Relaxed crystal structures

Na2NiP2 (Cmcm), relaxed in r2SCAN+rVV10:
{"group": "Cmcm", "cell": {"a": 5.781, "b": 12.666, "c": 5.162}, "sites": [["Na", "4c", 0, 0.2092, 0.25], ["Na", "4c", 0, 0.5809, 0.25], ["Ni", "4a", 0, 0, 0], ["P", "8g", 0.1889, 0.8857, 0.25]]}

Li2PtP2 (P21/c), relaxed in r2SCAN+rVV10:
{"group": "P2_1/c", "cell": {"a": 4.994, "b": 5.893, "c": 5.888, "beta": 119.87}, "sites": [["Li", "4e", 0.5627, 0.2872, 0.6399], ["Pt", "2a", 0, 0, 0], ["P", "4e", 0.0829, 0.3726, 0.1601]]}

Li2NiP2 (Cmcm), relaxed in r2SCAN+rVV10:
{"group": "Cmcm", "cell": {"a": 9.631, "b": 5.809, "c": 6.184}, "sites": [["Li", "8e", 0.2888, 0, 0], ["Ni", "4a", 0, 0, 0], ["P", "8g", 0.1114, 0.7995, 0.25]]}

K2NiSb2 (Cmcm), relaxed in r2SCAN+rVV10:
{"group": "Cmcm", "cell": {"a": 7.093, "b": 13.999, "c": 6.112}, "sites": [["K", "4c", 0, 0.1981, 0.25], ["K", "4c", 0, 0.6059, 0.25], ["Ni", "4a", 0, 0, 0], ["Sb", "8g", 0.1978, 0.8982, 0.25]]}

Li2PtN2 (P-3m1), relaxed in r2SCAN+rVV10:
{"group": "P-3m1", "cell": {"a": 3.228, "c": 5.016}, "sites": [["Li", "2d", "1/3", "2/3", 0.641], ["Pt", "1a", 0, 0, 0], ["N", "2d", "1/3", "2/3", 0.2123]]}
